Relaxed structures from a DFT study of these cases:
- a Si dangling bond (backed by two Ge and one Si) with B in place of the Si near the interface of HfO2/SiO2 on Si0.75Ge0.25(001) strained to Si
- a Si dangling bond (backed by two Ge and one Si) near the interface of HfO2/SiO2 on Si0.75Ge0.25(001) strained to Si

They can include metastable forms and reference structures, such as a clean host or a free molecule. Learned potentials proposed many of the starting structures, and made any amorphous part.

A periodic cell (BGe22H3Hf33O130Si99), relaxed in r2SCAN:
288
Lattice="10.8885 0 0 0 10.8885 0 1.0626 -0.3853 38.1647" pbc="T T T"
O 2.778 2.775 0.12
O 8.319 8.086 0.153
Si 9.459 9.254 0.219
Si 1.536 1.741 0.336
Si 4.011 3.849 0.25
Si 1.988 7.052 0.297
Si 4.059 9.381 0.285
Si 7.198 6.936 0.391
Si 7.574 1.89 0.561
B 8.981 3.424 0.908
Si 0.232 8.121 1.505
Si 8.484 0.035 1.644
Ge 2.798 0.052 1.553
Si 5.65 2.746 1.609
Ge 8.377 5.257 1.583
Ge 5.585 8.15 1.634
Ge 10.794 2.802 1.66
Si 3.037 5.494 1.652
Si 4.276 1.355 2.94
Ge 1.486 4.171 2.948
Si 9.783 6.727 2.911
Si 1.512 9.497 2.972
Ge 7.002 9.592 2.97
Si 6.931 4.052 3.099
Si 4.324 6.784 3.108
Si 9.752 1.271 3.168
Ge 2.894 2.723 4.324
Ge 8.394 8.119 4.312
Si 5.595 0.019 4.372
Si 8.333 2.68 4.427
Si 0.179 5.482 4.414
Si 2.906 8.178 4.368
Si 5.672 5.458 4.486
Si 0.26 10.833 4.46
Si 4.253 4.085 5.74
Si 1.55 6.828 5.737
Si 9.728 9.494 5.742
Si 6.959 1.343 5.751
Si 1.582 1.355 5.798
Si 9.719 4.076 5.77
Si 7.039 6.816 5.814
Si 4.272 9.529 5.768
Ge 8.347 -0.026 7.12
Ge 5.59 2.7 7.127
Si 11.086 2.715 7.149
Ge 2.906 5.462 7.135
Si 2.955 0.027 7.161
Si 8.399 5.453 7.163
Ge 11.056 8.131 7.151
Si 5.649 8.176 7.157
Si 9.725 1.347 8.511
Si 1.54 4.088 8.531
Ge 6.981 4.102 8.525
Si 4.306 6.8 8.531
Ge 1.555 9.549 8.529
Si 4.281 1.355 8.58
Si 9.714 6.783 8.587
Si 7.001 9.516 8.554
Si 5.683 0.012 9.924
Si 11.025 -0.016 9.901
Ge 8.345 2.681 9.932
Si 2.937 2.777 9.894
Si 11.091 5.432 9.934
Si 5.62 5.451 9.935
Ge 2.951 8.158 9.942
Si 8.352 8.165 9.937
Si 1.541 1.379 11.125
Si 9.692 4.096 11.268
Si 1.553 6.79 11.318
Si 6.974 6.811 11.281
Si 4.362 9.545 11.277
Si 9.686 9.527 11.346
Si 6.992 1.327 11.388
Si 4.299 4.098 11.351
Ge 2.947 0.09 12.502
Ge 11.044 2.643 12.538
Si 2.967 5.518 12.698
Ge 8.325 5.456 12.685
Ge 5.671 8.174 12.742
Si 11.087 8.164 12.675
Si 8.327 -0.039 12.792
Si 5.652 2.715 12.755
Ge 1.552 4.056 13.879
Si 1.635 9.58 13.873
Si 4.277 1.315 14.07
Si 9.758 1.304 14.062
Si 9.734 6.832 14.071
Si 6.974 4.085 14.159
Si 4.225 6.895 14.183
Ge 7.024 9.507 14.344
Si 2.632 2.489 15.228
Si 10.909 5.196 15.229
Si 0.536 0.162 15.297
Si 8.702 2.952 15.322
Si 5.83 5.744 15.446
Si 3.248 8.755 15.353
Si 5.045 10.403 15.396
Si 8.246 7.818 15.623
O 1.561 1.361 15.74
O 9.807 4.087 15.799
O 7.056 6.734 15.884
H 0.788 5.806 16.334
O 3.06 3.291 16.574
O 8.173 2.178 16.664
O 11.178 10.234 16.707
H 5.284 -0.054 16.804
O 2.466 8.641 16.826
O 5.106 5.402 16.87
O 8.892 8.058 17.12
Si 1.266 9.354 17.681
O 6.482 3.553 18.041
Si 2.593 3.367 18.12
Si 7.859 2.709 18.16
O 1.069 3.965 18.235
O 10.029 5.896 18.163
Si 5.313 4.646 18.274
Si 9.78 7.486 18.361
O 11.212 8.239 18.38
O 2.681 1.888 18.741
O 9.229 3.453 18.655
O 3.829 4.203 18.791
Si 10.504 4.477 18.81
O 1.948 10.255 18.841
O 7.44 1.501 19.125
O 5.943 5.571 19.449
Si 2.059 0.748 19.684
O 9.001 7.731 19.793
O 0.56 1.274 20.051
O 6.661 10.072 20.145
Si 7.525 0.548 20.414
O 10.728 4.725 20.382
O 9.121 0.258 20.602
O 2.92 0.565 21.036
Si 6.385 5.187 20.963
Si 10.384 1.032 21.218
O 7.83 4.531 21.236
Si 9.196 7.989 21.386
Hf 5.997 8.798 21.474
O 5.284 4.155 21.597
O 6.381 6.659 21.668
O 10.367 8.951 21.744
O 7.069 1.215 21.805
O 3.251 5.755 21.826
Hf 9.716 4.463 21.99
O 4.145 8.229 22.045
O 10.027 2.416 22.063
O 9.322 6.579 22.241
O 7.856 8.569 22.215
O 2.851 3.139 22.326
O 1.547 7.693 22.314
Si 3.888 4.363 22.353
O 11.038 0.279 22.499
Si 3.011 7.182 22.533
O 5.391 10.276 22.737
Hf 3.143 1.032 22.945
O 11.29 4.814 23.307
Hf 0.69 9.232 23.285
Hf 7.58 6.635 23.493
O 2.581 9.953 23.451
Hf 6.576 0.85 23.694
O 4.899 1.956 23.741
O 1.588 1.813 23.894
O 3.839 4.597 24.012
O 6.468 5.007 23.983
Hf 10.432 1.539 24.12
O 8.858 4.863 24.113
O 8.406 1.981 24.167
O 3.344 7.205 24.208
O 5.878 7.614 24.201
Hf 1.843 3.827 24.334
Hf 4.436 9.193 24.287
O 11.458 7.827 24.822
Hf 10.427 6.031 24.896
O 8.726 7.451 24.949
O 10.634 10.601 24.895
Hf 5.038 5.922 25.146
O 6.217 10.148 25.053
O 3.712 0.336 25.217
Hf 7.5 3.606 25.176
O 10.997 3.073 25.42
O 1.377 5.48 25.629
O 6.578 1.673 25.704
Hf 4.538 2.199 25.877
O 2.714 3.01 26.06
O 5.584 4.011 26.095
Hf 2.153 7.317 26.171
O 3.713 8.772 26.19
O 6.696 6.274 26.489
O 3.757 6.024 26.669
O 8.6 9.769 26.681
O 9.785 5.995 26.772
Hf 6.817 -0.244 26.917
Hf 8.296 7.588 26.944
Hf 10.52 10.42 26.949
O 1.454 0.776 27.012
O 1.279 9.121 27.028
O 7.992 3.76 27.069
Hf 3.019 10.475 27.063
O 9.921 1.453 27.192
Hf 0.938 2.717 27.319
O 4.689 0.893 27.511
O 6.493 8.821 27.723
Hf 6.508 4.921 28.059
O 1.942 6.904 28.23
O 9.973 7.946 28.178
O 7.263 1.134 28.349
O 10.386 3.916 28.365
Hf 8.874 2.495 28.535
O 2.241 3.794 28.479
O 4.904 3.678 28.626
Hf 3.381 5.475 28.654
O 8.022 6.177 28.719
Hf 9.955 5.858 28.913
O 5.224 6.398 29.015
O 2.773 9.72 29.026
O 10.618 10.335 29.033
Hf 0.833 8.513 29.137
Hf 5.597 1.88 29.367
O 0.92 1.874 29.506
O 7.298 3.468 29.565
Hf 5.769 8.34 29.559
O 5.405 10.493 29.821
O 3.726 1.512 30.052
O 11.065 6.942 30.274
O 9.274 1.878 30.43
Hf 2.356 2.974 30.36
O 2.898 5.117 30.538
O 7.388 8.25 30.54
Hf 10.896 0.493 30.741
Hf 3.598 10.367 30.681
O 9.543 4.658 30.917
O 0.924 9.366 31.044
O 4.407 8.485 31.061
O 5.859 2.483 31.406
Hf 7.932 3.243 31.552
O 1.947 0.86 31.743
O 1.065 3.69 31.826
Si 10.589 4.51 32.133
Si 7.717 8.421 32.113
O 3.52 3.388 32.224
O 7.052 4.926 32.202
Hf 11.168 7.878 32.305
O 9.893 0.099 32.443
O 2.399 7.221 32.419
O 9.175 7.846 32.364
O 7.476 9.959 32.529
Hf 2.529 5.192 32.616
Si 4.836 2.593 32.679
O 7.83 1.72 32.801
O 11.248 5.828 32.779
O 6.501 7.593 32.91
O 3.188 9.842 32.873
O 4.248 1.114 33.044
Si 8.43 0.262 33.112
Si 2.73 0.486 33.143
O 4.722 5.949 33.097
Hf 4.05 7.963 33.13
Si 6.374 5.939 33.227
O 9.787 3.618 33.26
O 5.442 3.295 34.023
O 11.193 8.734 34.096
O 1.873 0.832 34.43
O 2.431 5.18 34.577
O 7.21 5.818 34.623
O 8.308 0.107 34.742
Si 9.99 3.476 34.92
O 3.41 7.593 34.981
O 11.492 2.911 35.335
O 8.761 2.58 35.413
O 9.245 7.483 35.387
O 3.486 2.514 35.499
O 9.664 4.946 35.492
Si 10.748 8.14 35.523
Si 1.944 1.958 35.603
Si 5.114 2.775 35.552
Si 8.482 6.072 35.611
Si 2.427 6.431 35.6
Si 7.84 1.284 35.749
O 6.215 1.56 35.711
O 11.811 6.973 35.872
O 5.413 3.77 36.811
O 10.791 9.193 36.788
O 1.865 1.195 37.028
O 2.826 5.849 37.068
O 7.809 6.014 37.086
O 8.251 0.887 37.248
H 5.779 9.575 37.247
O 4.012 7.898 37.969

A periodic cell (BGe22H3Hf33O130Si99, charge -2), relaxed in r2SCAN:
288
Lattice="10.8885 0 0 0 10.8885 0 1.0626 -0.3853 38.1647" pbc="T T T"
O 2.805 2.767 0.065
O 8.314 8.104 0.112
Si 9.458 9.262 0.239
Si 1.548 1.759 0.344
Si 4.021 3.852 0.262
Si 1.989 7.062 0.325
Si 4.063 9.375 0.309
Si 7.227 6.929 0.415
Si 7.645 1.968 0.564
B 8.987 3.419 0.826
Si 0.226 8.121 1.516
Ge 2.803 0.058 1.553
Si 8.503 0.069 1.62
Si 5.681 2.777 1.597
Ge 10.765 2.816 1.604
Ge 8.375 5.212 1.573
Ge 5.591 8.143 1.638
Si 3.035 5.492 1.66
Si 4.29 1.382 2.914
Ge 1.46 4.158 2.926
Si 9.754 6.715 2.898
Ge 7.01 9.62 2.941
Si 1.505 9.508 2.977
Si 9.778 1.3 3.134
Si 6.916 4.113 3.09
Si 4.309 6.797 3.12
Ge 2.885 2.727 4.305
Ge 8.378 8.127 4.293
Si 5.596 0.037 4.351
Si 8.33 2.709 4.354
Si 0.168 5.484 4.401
Si 2.891 8.192 4.365
Si 5.629 5.469 4.499
Si 0.243 10.831 4.452
Si 6.971 1.372 5.712
Si 4.221 4.096 5.742
Si 9.701 4.076 5.747
Si 1.535 6.83 5.729
Si 9.72 9.492 5.731
Si 1.571 1.356 5.782
Si 7.019 6.826 5.802
Si 4.27 9.545 5.753
Si 2.947 0.038 7.148
Ge 8.336 -0.013 7.096
Ge 5.584 2.706 7.102
Si 11.074 2.722 7.13
Ge 2.88 5.463 7.136
Si 8.389 5.463 7.142
Ge 11.04 8.13 7.144
Si 5.64 8.187 7.147
Si 9.715 1.355 8.493
Si 1.515 4.093 8.528
Ge 6.97 4.111 8.506
Si 4.292 6.807 8.518
Si 6.99 9.531 8.54
Ge 1.543 9.554 8.514
Si 4.277 1.365 8.565
Si 9.7 6.783 8.581
Si 5.673 0.023 9.917
Si 11.014 -0.008 9.886
Ge 8.332 2.688 9.919
Si 2.925 2.784 9.882
Si 11.071 5.434 9.936
Si 5.609 5.457 9.92
Ge 2.938 8.164 9.932
Si 8.34 8.174 9.925
Si 1.529 1.383 11.115
Si 4.288 4.105 11.34
Si 9.677 4.098 11.268
Si 1.54 6.795 11.313
Si 6.961 6.817 11.269
Si 9.675 9.536 11.335
Si 4.351 9.552 11.269
Si 6.982 1.336 11.384
Ge 2.934 0.095 12.496
Ge 11.034 2.645 12.534
Si 2.955 5.523 12.693
Ge 8.307 5.462 12.679
Ge 5.658 8.178 12.734
Si 11.075 8.171 12.669
Si 8.317 -0.031 12.787
Si 5.639 2.722 12.751
Ge 1.542 4.059 13.878
Si 1.623 9.585 13.873
Si 4.266 1.32 14.065
Si 9.748 1.308 14.063
Si 9.721 6.836 14.065
Si 6.961 4.091 14.156
Si 4.216 6.899 14.182
Ge 7.016 9.51 14.336
Si 2.623 2.492 15.226
Si 10.895 5.2 15.221
Si 0.528 0.17 15.298
Si 8.691 2.959 15.316
Si 3.24 8.761 15.349
Si 5.824 5.749 15.445
Si 5.035 10.405 15.387
Si 8.236 7.821 15.619
O 1.552 1.367 15.752
O 9.794 4.093 15.805
O 7.045 6.74 15.9
H 0.77 5.809 16.332
O 3.054 3.286 16.582
O 8.16 2.19 16.665
O 11.173 10.247 16.718
H 5.27 -0.054 16.799
O 2.463 8.652 16.833
O 5.108 5.398 16.877
O 8.888 8.058 17.123
Si 1.263 9.364 17.684
Si 2.588 3.366 18.124
O 6.47 3.545 18.073
Si 7.855 2.708 18.164
O 1.064 3.965 18.247
O 10.028 5.901 18.18
Si 5.307 4.648 18.282
Si 9.778 7.492 18.362
O 11.209 8.247 18.385
O 9.223 3.455 18.662
O 2.676 1.892 18.76
O 3.82 4.208 18.798
Si 10.498 4.478 18.819
O 1.943 10.259 18.854
O 7.451 1.489 19.125
O 5.934 5.573 19.46
Si 2.059 0.749 19.703
O 8.999 7.738 19.797
O 0.559 1.274 20.072
O 6.661 10.067 20.151
Si 7.527 0.543 20.419
O 10.721 4.72 20.393
O 9.123 0.252 20.609
Si 6.383 5.186 20.972
O 2.919 0.569 21.055
Si 10.38 1.03 21.234
O 7.826 4.526 21.241
Si 9.194 7.988 21.392
Hf 5.992 8.798 21.486
O 5.279 4.157 21.609
O 6.384 6.658 21.678
O 7.073 1.212 21.808
O 3.246 5.752 21.844
O 10.369 8.945 21.753
Hf 9.712 4.461 22.005
O 4.136 8.225 22.019
O 10.022 2.416 22.073
O 9.316 6.577 22.244
O 7.857 8.57 22.222
O 2.85 3.139 22.341
O 1.542 7.689 22.327
Si 3.887 4.362 22.372
O 11.021 0.274 22.518
Si 3.011 7.186 22.54
O 5.4 10.268 22.745
Hf 3.149 1.035 22.974
O 11.285 4.811 23.319
Hf 0.687 9.231 23.3
Hf 7.579 6.642 23.506
O 2.578 9.949 23.454
Hf 6.59 0.849 23.705
O 4.92 1.962 23.737
O 1.576 1.811 23.902
O 3.839 4.596 24.029
O 6.463 5.016 23.99
Hf 10.427 1.537 24.143
O 8.852 4.869 24.122
O 8.405 1.986 24.173
O 3.348 7.215 24.212
O 5.876 7.625 24.2
Hf 4.431 9.208 24.308
Hf 1.84 3.822 24.352
O 11.455 7.829 24.834
Hf 10.424 6.032 24.911
O 10.634 10.598 24.913
O 8.727 7.459 24.957
O 6.205 10.154 25.071
O 3.705 0.341 25.209
Hf 7.487 3.608 25.185
Hf 5.036 5.933 25.158
O 10.991 3.077 25.433
O 1.377 5.485 25.637
O 6.576 1.682 25.71
Hf 4.524 2.204 25.866
O 2.699 3.018 26.084
O 5.578 4.022 26.106
Hf 2.149 7.323 26.191
O 3.71 8.775 26.205
O 6.694 6.286 26.491
O 3.754 6.033 26.679
O 8.586 9.785 26.694
O 9.788 6.007 26.784
Hf 6.782 -0.233 26.94
O 1.447 0.781 27.023
Hf 8.291 7.607 26.957
O 1.274 9.127 27.041
Hf 10.506 10.421 26.971
O 7.991 3.771 27.071
Hf 3.017 10.484 27.076
O 9.916 1.459 27.201
Hf 0.935 2.72 27.341
O 4.707 0.893 27.509
O 6.499 8.814 27.735
Hf 6.508 4.931 28.066
O 1.944 6.915 28.243
O 9.968 7.966 28.184
O 7.266 1.148 28.36
O 10.381 3.928 28.372
Hf 8.871 2.505 28.548
O 2.233 3.806 28.493
O 4.895 3.711 28.647
Hf 3.385 5.479 28.672
O 8.017 6.194 28.722
Hf 9.95 5.866 28.928
O 5.225 6.41 29.021
O 2.761 9.738 29.041
O 10.612 10.346 29.049
Hf 0.829 8.523 29.154
Hf 5.595 1.9 29.366
O 0.914 1.883 29.511
O 7.299 3.487 29.568
Hf 5.77 8.347 29.572
O 5.412 10.504 29.822
O 3.722 1.524 30.038
O 11.063 6.947 30.276
O 9.274 1.891 30.438
Hf 2.35 2.982 30.374
O 2.893 5.126 30.549
O 7.388 8.254 30.55
Hf 3.608 10.382 30.69
Hf 10.892 0.502 30.762
O 9.543 4.673 30.916
O 4.402 8.495 31.06
O 0.902 9.372 31.06
O 5.85 2.508 31.4
Hf 7.928 3.255 31.57
O 1.947 0.867 31.739
O 1.055 3.692 31.832
Si 10.578 4.514 32.143
Si 7.715 8.423 32.126
O 3.51 3.392 32.228
O 7.047 4.942 32.204
Hf 11.164 7.885 32.334
O 2.394 7.227 32.426
O 9.172 7.842 32.366
O 9.881 0.119 32.456
O 7.477 9.961 32.534
Hf 2.521 5.195 32.637
Si 4.834 2.604 32.685
O 7.807 1.716 32.785
O 11.245 5.83 32.785
O 6.493 7.601 32.916
O 3.184 9.849 32.866
O 4.252 1.113 33.013
Si 8.417 0.271 33.134
Si 2.73 0.494 33.145
O 4.716 5.957 33.099
Hf 4.045 7.967 33.146
Si 6.369 5.944 33.242
O 9.762 3.621 33.254
O 5.438 3.306 34.021
O 11.179 8.751 34.103
O 1.873 0.836 34.424
O 2.441 5.195 34.586
O 7.202 5.828 34.631
O 8.281 0.114 34.753
Si 9.972 3.469 34.937
O 3.406 7.603 34.983
O 11.485 2.908 35.3
O 8.73 2.574 35.382
O 9.24 7.489 35.375
O 3.474 2.537 35.463
O 9.652 4.952 35.471
Si 10.737 8.152 35.54
Si 1.939 1.962 35.611
Si 5.104 2.79 35.565
Si 8.476 6.079 35.63
Si 2.423 6.442 35.622
O 6.189 1.562 35.696
Si 7.818 1.286 35.785
O 11.801 6.973 35.842
O 5.413 3.793 36.805
O 10.807 9.2 36.794
O 1.891 1.185 37.016
O 2.814 5.868 37.082
O 7.808 6.026 37.095
O 8.207 0.898 37.276
H 5.779 9.57 37.267
O 4.011 7.9 37.968

A periodic cell (BGe22H3Hf33O130Si99), relaxed in HSE06:
288
Lattice="10.8885 0 0 0 10.8885 0 1.0626 -0.3853 38.1647" pbc="T T T"
O 2.778 2.767 0.148
O 8.324 8.08 0.182
Si 9.462 9.245 0.235
Si 4.01 3.838 0.267
Si 1.99 7.054 0.305
Si 4.057 9.38 0.3
Si 1.538 1.733 0.351
Si 7.2 6.934 0.406
Si 7.569 1.881 0.584
B 8.973 3.414 0.936
Si 0.235 8.115 1.518
Ge 2.797 0.047 1.571
Si 5.648 2.74 1.63
Ge 8.372 5.252 1.603
Ge 5.582 8.145 1.646
Si 8.486 0.027 1.655
Ge 10.793 2.792 1.677
Si 3.036 5.49 1.657
Si 9.785 6.721 2.92
Si 4.276 1.349 2.955
Ge 1.485 4.17 2.954
Si 1.51 9.491 2.985
Ge 6.999 9.588 2.979
Si 6.927 4.047 3.114
Si 4.322 6.775 3.118
Si 9.75 1.262 3.179
Ge 2.891 2.721 4.33
Ge 8.393 8.113 4.317
Si 5.593 0.013 4.381
Si 8.331 2.673 4.432
Si 0.178 5.477 4.422
Si 2.905 8.173 4.375
Si 5.67 5.453 4.496
Si 0.259 10.827 4.47
Si 4.25 4.081 5.745
Si 1.548 6.824 5.739
Si 9.727 9.488 5.746
Si 6.957 1.338 5.754
Si 1.58 1.351 5.803
Si 9.717 4.07 5.772
Si 7.038 6.812 5.819
Si 4.271 9.523 5.773
Ge 8.345 -0.03 7.12
Ge 5.587 2.695 7.128
Ge 2.903 5.458 7.136
Si 2.955 0.024 7.162
Si 11.084 2.711 7.151
Si 8.399 5.449 7.163
Ge 11.055 8.126 7.152
Si 5.648 8.172 7.159
Si 9.724 1.344 8.509
Si 1.537 4.084 8.53
Ge 6.979 4.098 8.524
Si 4.305 6.797 8.53
Ge 1.554 9.547 8.528
Si 4.279 1.351 8.581
Si 9.713 6.778 8.587
Si 6.999 9.512 8.553
Si 5.682 0.009 9.92
Si 11.022 -0.018 9.896
Ge 8.344 2.677 9.929
Si 2.935 2.775 9.889
Si 5.617 5.448 9.929
Si 11.091 5.428 9.931
Ge 2.952 8.156 9.939
Si 8.35 8.162 9.931
Si 1.538 1.376 11.114
Si 4.296 4.096 11.343
Si 9.692 4.094 11.261
Si 1.552 6.788 11.312
Si 6.97 6.809 11.269
Si 4.364 9.543 11.272
Si 9.684 9.524 11.337
Si 6.99 1.323 11.384
Ge 2.947 0.09 12.49
Ge 11.042 2.639 12.528
Si 5.648 2.714 12.744
Si 2.97 5.521 12.688
Ge 8.323 5.457 12.671
Ge 5.673 8.171 12.733
Si 11.085 8.162 12.663
Si 8.327 -0.044 12.782
Ge 1.552 4.057 13.862
Si 1.634 9.576 13.857
Si 4.275 1.315 14.059
Si 9.754 1.3 14.051
Si 6.972 4.086 14.139
Si 9.729 6.833 14.057
Si 4.229 6.894 14.176
Ge 7.026 9.502 14.332
Si 2.629 2.488 15.214
Si 10.9 5.193 15.205
Si 0.538 0.161 15.277
Si 8.694 2.951 15.301
Si 3.25 8.757 15.333
Si 5.837 5.742 15.435
Si 5.045 10.4 15.374
Si 8.247 7.816 15.615
O 1.557 1.361 15.709
O 9.796 4.086 15.763
O 7.06 6.732 15.868
H 0.769 5.797 16.32
O 8.16 2.19 16.645
O 3.046 3.285 16.564
O 11.188 10.238 16.688
H 5.283 -0.061 16.783
O 2.475 8.65 16.808
O 5.126 5.387 16.859
O 8.895 8.055 17.11
Si 1.276 9.362 17.662
Si 7.861 2.709 18.146
Si 2.584 3.373 18.108
O 6.471 3.534 18.055
O 1.067 3.978 18.229
O 10.042 5.91 18.164
Si 5.314 4.638 18.267
Si 9.79 7.497 18.351
O 11.219 8.25 18.358
O 9.224 3.47 18.625
O 2.662 1.9 18.738
O 3.824 4.206 18.77
Si 10.501 4.484 18.801
O 1.955 10.263 18.821
O 7.473 1.492 19.111
O 5.939 5.56 19.444
Si 2.051 0.751 19.672
O 9.023 7.749 19.786
O 11.437 1.254 20.045
O 6.658 10.078 20.133
Si 7.525 0.549 20.406
O 10.71 4.71 20.374
O 9.114 0.252 20.619
O 2.913 0.578 21.022
Si 6.374 5.187 20.961
Si 10.381 1.027 21.218
O 7.814 4.534 21.247
Si 9.195 7.986 21.383
Hf 5.992 8.797 21.455
O 5.268 4.166 21.598
O 6.367 6.659 21.66
O 7.056 1.218 21.79
O 3.241 5.768 21.835
O 10.353 8.945 21.779
Hf 9.705 4.462 21.987
O 4.148 8.235 22.045
O 10.027 2.411 22.059
O 9.312 6.573 22.227
O 7.846 8.555 22.195
O 2.845 3.156 22.332
O 1.553 7.712 22.317
Si 3.879 4.377 22.358
O 11.04 0.281 22.499
Si 3.013 7.197 22.537
O 5.415 10.259 22.737
Hf 3.126 1.043 22.93
O 11.269 4.809 23.312
Hf 0.695 9.242 23.294
O 2.592 9.967 23.446
Hf 7.571 6.637 23.483
Hf 6.573 0.855 23.681
O 4.882 1.938 23.731
O 1.58 1.828 23.883
O 3.835 4.607 24.013
O 6.464 5.014 23.992
Hf 10.432 1.551 24.113
O 8.848 4.87 24.108
O 8.401 1.99 24.164
O 3.345 7.218 24.209
O 5.876 7.611 24.208
Hf 1.837 3.837 24.339
Hf 4.441 9.2 24.288
O 11.455 7.836 24.826
Hf 10.418 6.039 24.891
O 8.719 7.443 24.943
O 10.638 10.62 24.899
O 6.215 10.163 25.055
O 3.706 0.337 25.232
Hf 7.492 3.614 25.181
Hf 5.037 5.923 25.155
O 11 3.07 25.423
O 1.369 5.491 25.618
O 6.568 1.686 25.685
Hf 4.53 2.194 25.864
O 2.708 3.014 26.055
O 5.578 4.014 26.098
Hf 2.151 7.323 26.174
O 3.704 8.781 26.188
O 6.692 6.277 26.498
O 3.75 6.033 26.673
O 8.606 9.773 26.681
O 9.781 6.004 26.769
Hf 6.824 -0.237 26.915
Hf 8.298 7.588 26.943
O 1.456 0.78 27.026
O 1.28 9.129 27.037
Hf 10.526 10.434 26.952
O 7.98 3.763 27.076
Hf 3.019 10.477 27.074
O 9.928 1.462 27.207
Hf 0.937 2.718 27.326
O 4.69 0.909 27.509
O 6.505 8.835 27.732
Hf 6.509 4.93 28.067
O 1.938 6.907 28.23
O 9.975 7.941 28.179
O 7.257 1.148 28.341
O 10.382 3.923 28.368
Hf 8.87 2.505 28.54
O 2.241 3.794 28.484
O 4.908 3.697 28.644
Hf 3.381 5.478 28.657
O 8.024 6.184 28.718
Hf 9.958 5.869 28.908
O 5.217 6.414 29.016
O 2.775 9.721 29.039
O 10.621 10.334 29.032
Hf 0.832 8.517 29.139
Hf 5.595 1.888 29.367
O 0.919 1.88 29.523
O 7.297 3.47 29.574
Hf 5.776 8.353 29.566
O 5.401 10.498 29.814
O 3.73 1.518 30.059
O 11.062 6.946 30.275
O 9.263 1.871 30.428
Hf 2.358 2.98 30.367
O 2.892 5.115 30.538
O 7.387 8.267 30.554
Hf 10.89 0.494 30.743
Hf 3.604 10.377 30.689
O 9.551 4.64 30.944
O 0.908 9.366 31.046
O 4.423 8.504 31.075
O 5.866 2.477 31.417
Hf 7.933 3.243 31.56
O 1.949 0.852 31.75
O 1.08 3.693 31.84
Si 7.727 8.431 32.123
O 3.533 3.399 32.221
Si 10.602 4.503 32.152
O 7.06 4.923 32.227
Hf 11.171 7.877 32.312
O 9.897 0.109 32.45
O 2.412 7.225 32.425
O 9.183 7.855 32.364
O 7.488 9.964 32.548
Hf 2.539 5.198 32.62
Si 4.839 2.593 32.684
O 7.846 1.725 32.813
O 11.263 5.829 32.775
O 6.519 7.597 32.92
O 3.195 9.848 32.878
O 4.243 1.119 33.042
Si 8.442 0.269 33.126
Si 2.73 0.486 33.15
O 4.741 5.963 33.11
Hf 4.061 7.968 33.139
Si 6.39 5.947 33.242
O 9.82 3.618 33.291
O 5.435 3.284 34.035
O 11.191 8.724 34.107
O 1.88 0.834 34.438
O 2.445 5.196 34.58
O 7.223 5.827 34.638
O 8.32 0.112 34.753
Si 10.012 3.472 34.945
O 3.424 7.603 34.988
O 8.793 2.567 35.436
O 11.512 2.91 35.363
O 9.26 7.472 35.406
O 3.498 2.495 35.519
O 9.666 4.936 35.518
Si 10.758 8.135 35.536
Si 1.956 1.947 35.621
Si 5.122 2.763 35.565
Si 8.492 6.068 35.629
Si 2.444 6.442 35.605
O 6.233 1.562 35.715
Si 7.856 1.284 35.764
O 11.83 6.98 35.881
O 5.416 3.748 36.83
O 10.794 9.181 36.806
O 1.877 1.182 37.042
O 2.838 5.86 37.073
O 7.816 6.016 37.1
O 8.248 0.893 37.267
H 5.776 9.576 37.263
O 4.005 7.905 37.988
